Relaxed structures from a DFT study of HfN (Fm-3m)

They can include metastable forms and reference structures, such as a clean host or a free molecule. Learned potentials proposed many of the starting structures, and made any amorphous part.

A crystal (HfN), relaxed in rev-vdW-DF2:
2
Lattice="0 2.2646 2.2646 2.2646 0 2.2646 2.2646 2.2646 0" pbc="T T T"
Hf 0 0 0
N 2.265 2.265 2.265
